Relaxed surfaces of Mg2C3 (C2/m)

Miller indices refer to the conventional cell with roughly a = 4.8 Å, b = 4.7 Å, c = 5.0 Å, beta = 103.9°. A slab's termination, or an adsorbate's site, needn't be the most stable one. Unless it was free, the lattice is the bulk crystal's, which may come from another functional.

A (20-1) slab (12 C and 8 Mg atoms), relaxed in r2SCAN:
20
Lattice="4.6781 0 0 2.3391 4.9901 0 0 0 21.9982" pbc="T T F"
C 4.678 4.2 7.184
C 2.339 0.508 7.427
Mg 2.339 3.871 7.359
Mg 4.678 2.166 7.835
C 2.339 1.769 7.851
C 2.339 4.806 9.462
Mg 4.678 4.568 9.607
C 4.678 1.084 9.843
Mg 2.339 2.623 10.033
C 4.678 2.358 10.214
C 2.339 0.388 11.784
Mg 4.678 0.123 11.965
C 2.339 1.661 12.155
Mg 4.678 3.167 12.391
C 2.339 2.93 12.536
C 4.678 0.977 14.147
Mg 2.339 0.579 14.163
C 4.678 2.238 14.571
Mg 2.339 3.865 14.639
C 4.678 3.535 14.814

A (20-1) slab with O added as an adsorbate (24 C, 16 Mg and 1 O atoms), relaxed in r2SCAN with the first 20 atoms held:
41
Lattice="2.3391 4.9901 0 -7.0172 4.9901 0 0 0 21.9982" pbc="T T F"
C -4.678 4.2 5.934
C 0 4.2 5.934
Mg -2.339 3.871 6.109
Mg -4.678 8.861 6.109
C -4.678 5.498 6.177
C 0 5.498 6.177
C -2.339 1.769 6.601
Mg 0 2.166 6.585
C -4.678 6.759 6.601
Mg -2.339 7.157 6.585
C -2.339 4.806 8.212
C -4.678 9.796 8.212
Mg -4.678 4.568 8.357
Mg 0 4.568 8.357
C 0 1.084 8.593
C -2.339 6.075 8.593
Mg -2.339 2.623 8.783
Mg -4.678 7.613 8.783
C 0 2.358 8.964
C -2.339 7.348 8.964
C 0.029 5.393 10.506
C -4.674 5.339 10.634
Mg 0.029 0.114 10.731
Mg -2.351 5.061 10.677
C -2.323 1.67 10.882
C -4.7 6.638 10.942
Mg -0.001 3.179 11.126
C -4.714 7.921 11.237
Mg -2.374 8.098 11.158
C -2.352 2.92 11.322
C -2.286 5.958 12.69
C -0.006 1.03 12.936
Mg 0.043 5.652 12.863
Mg -4.721 5.524 13.039
C -0.016 2.301 13.324
C -2.47 7.094 13.287
Mg -2.226 3.916 13.448
Mg -4.817 8.871 13.434
C -0.02 3.607 13.537
C -2.729 8.355 13.69
O -4 4.132 14.277

A (20-1) slab with S added as an adsorbate (24 C, 16 Mg and 1 S atoms), relaxed in r2SCAN with the first 20 atoms held:
41
Lattice="2.3391 4.9901 0 -7.0172 4.9901 0 0 0 21.9982" pbc="T T F"
C -4.678 4.2 5.934
C 0 4.2 5.934
Mg -2.339 3.871 6.109
Mg -4.678 8.861 6.109
C -4.678 5.498 6.177
C 0 5.498 6.177
C -2.339 1.769 6.601
Mg 0 2.166 6.585
C -4.678 6.759 6.601
Mg -2.339 7.157 6.585
C -2.339 4.806 8.212
C -4.678 9.796 8.212
Mg -4.678 4.568 8.357
Mg 0 4.568 8.357
C 0 1.084 8.593
C -2.339 6.075 8.593
Mg -2.339 2.623 8.783
Mg -4.678 7.613 8.783
C 0 2.358 8.964
C -2.339 7.348 8.964
C 0.009 5.385 10.5
C -4.661 5.356 10.619
Mg 0.033 0.127 10.721
Mg -2.353 5.045 10.692
C -0.005 6.646 10.889
C -4.688 6.65 10.935
Mg 0.009 3.18 11.119
Mg -2.363 8.144 11.144
C -4.694 7.939 11.207
C -2.365 2.901 11.351
C -2.318 5.894 12.752
C 0.008 1.019 12.915
Mg 0.042 5.659 12.882
Mg -4.708 5.476 13.083
C 0.018 2.29 13.3
C -2.536 7.045 13.277
Mg -4.823 8.863 13.391
C 0.027 3.596 13.502
Mg -2.149 3.848 13.487
C -2.763 8.315 13.67
S -4.03 3.969 15.026

A (20-1) slab (24 C and 16 Mg atoms), relaxed in r2SCAN with the first 20 atoms held:
40
Lattice="2.3391 4.9901 0 -7.0172 4.9901 0 0 0 21.9982" pbc="T T F"
C -4.678 4.2 5.934
C 0 4.2 5.934
Mg -2.339 3.871 6.109
Mg -4.678 8.861 6.109
C -4.678 5.498 6.177
C 0 5.498 6.177
C -2.339 1.769 6.601
Mg 0 2.166 6.585
C -4.678 6.759 6.601
Mg -2.339 7.157 6.585
C -2.339 4.806 8.212
C -4.678 9.796 8.212
Mg -4.678 4.568 8.357
Mg 0 4.568 8.357
C 0 1.084 8.593
C -2.339 6.075 8.593
Mg -2.339 2.623 8.783
Mg -4.678 7.613 8.783
C 0 2.358 8.964
C -2.339 7.348 8.964
C -4.677 5.378 10.533
C 0.002 5.375 10.533
Mg 0.002 0.122 10.716
Mg -2.34 5.111 10.716
C 0.001 6.648 10.906
C -4.679 6.652 10.907
Mg 0 3.167 11.142
Mg -2.336 8.158 11.14
C -2.34 2.926 11.289
C -4.678 7.92 11.286
C 0.003 0.974 12.898
Mg -4.677 5.565 12.916
Mg -0.004 5.567 12.914
C -2.339 5.962 12.898
C 0.002 2.235 13.322
C -2.341 7.224 13.322
Mg -2.34 3.86 13.39
Mg -4.68 8.853 13.388
C -4.68 3.531 13.564
C 0.001 3.532 13.564

A (20-1) slab (24 C and 16 Mg atoms), relaxed in HSE06+D4 with the first 20 atoms held:
40
Lattice="2.3391 4.9901 0 -7.0172 4.9901 0 0 0 21.9982" pbc="T T F"
C -4.678 4.2 5.934
C 0 4.2 5.934
Mg -2.339 3.871 6.109
Mg -4.678 8.861 6.109
C -4.678 5.498 6.177
C 0 5.498 6.177
C -2.339 1.769 6.601
Mg 0 2.166 6.585
C -4.678 6.759 6.601
Mg -2.339 7.157 6.585
C -2.339 4.806 8.212
C -4.678 9.796 8.212
Mg -4.678 4.568 8.357
Mg 0 4.568 8.357
C 0 1.084 8.593
C -2.339 6.075 8.593
Mg -2.339 2.623 8.783
Mg -4.678 7.613 8.783
C 0 2.358 8.964
C -2.339 7.348 8.964
C -4.677 5.366 10.515
C 0.001 5.366 10.515
Mg 0 0.107 10.699
Mg -2.34 5.097 10.699
C -4.678 6.635 10.886
C 0 6.635 10.886
Mg 0 3.153 11.105
Mg -2.339 8.143 11.105
C -2.34 2.911 11.254
C -4.679 7.901 11.254
C 0.001 0.946 12.862
Mg -4.68 5.524 12.875
Mg -0.002 5.524 12.875
C -2.339 5.936 12.862
C 0.001 2.206 13.279
Mg -2.34 3.84 13.343
C -2.338 7.196 13.279
Mg -4.679 8.83 13.343
C -4.68 3.497 13.52
C -0.002 3.497 13.52

A (20-1) slab with O added as an adsorbate (24 C, 16 Mg and 1 O atoms), relaxed in HSE06+D4 with the first 20 atoms held:
41
Lattice="2.3391 4.9901 0 -7.0172 4.9901 0 0 0 21.9982" pbc="T T F"
C -4.678 4.2 5.934
C 0 4.2 5.934
Mg -2.339 3.871 6.109
Mg -4.678 8.861 6.109
C -4.678 5.498 6.177
C 0 5.498 6.177
C -2.339 1.769 6.601
Mg 0 2.166 6.585
C -4.678 6.759 6.601
Mg -2.339 7.157 6.585
C -2.339 4.806 8.212
C -4.678 9.796 8.212
Mg -4.678 4.568 8.357
Mg 0 4.568 8.357
C 0 1.084 8.593
C -2.339 6.075 8.593
Mg -2.339 2.623 8.783
Mg -4.678 7.613 8.783
C 0 2.358 8.964
C -2.339 7.348 8.964
C 0.031 5.386 10.489
C -4.673 5.331 10.616
Mg 0.032 0.102 10.716
Mg -2.349 5.048 10.658
C -2.323 1.658 10.862
C -4.698 6.626 10.921
Mg -0.001 3.169 11.094
Mg -2.372 8.089 11.125
C -4.713 7.906 11.209
C -2.351 2.907 11.293
C -2.279 5.941 12.657
Mg 0.051 5.618 12.831
C -0.005 1.007 12.899
Mg -4.732 5.493 13.001
C -2.464 7.076 13.243
C -0.014 2.276 13.281
Mg -2.229 3.896 13.401
Mg -4.809 8.847 13.39
C -0.017 3.577 13.492
C -2.72 8.334 13.647
O -4.002 4.105 14.225

A (20-1) slab with S added as an adsorbate (24 C, 16 Mg and 1 S atoms), relaxed in HSE06+D4 with the first 20 atoms held:
41
Lattice="2.3391 4.9901 0 -7.0172 4.9901 0 0 0 21.9982" pbc="T T F"
C -4.678 4.2 5.934
C 0 4.2 5.934
Mg -2.339 3.871 6.109
Mg -4.678 8.861 6.109
C -4.678 5.498 6.177
C 0 5.498 6.177
C -2.339 1.769 6.601
Mg 0 2.166 6.585
C -4.678 6.759 6.601
Mg -2.339 7.157 6.585
C -2.339 4.806 8.212
C -4.678 9.796 8.212
Mg -4.678 4.568 8.357
Mg 0 4.568 8.357
C 0 1.084 8.593
C -2.339 6.075 8.593
Mg -2.339 2.623 8.783
Mg -4.678 7.613 8.783
C 0 2.358 8.964
C -2.339 7.348 8.964
C 0.01 5.379 10.484
C -4.661 5.35 10.603
Mg 0.031 0.114 10.705
Mg -2.353 5.033 10.674
C -4.686 6.641 10.915
C -0.005 6.635 10.868
Mg 0.006 3.169 11.086
Mg -2.36 8.141 11.112
C -4.694 7.925 11.181
C -2.366 2.89 11.314
C -2.305 5.877 12.722
Mg 0.047 5.624 12.849
C 0 0.994 12.875
Mg -4.734 5.444 13.033
C -2.526 7.027 13.233
C 0.011 2.263 13.253
Mg -4.825 8.837 13.347
Mg -2.159 3.826 13.43
C 0.023 3.563 13.456
C -2.762 8.295 13.623
S -4.037 3.959 14.961
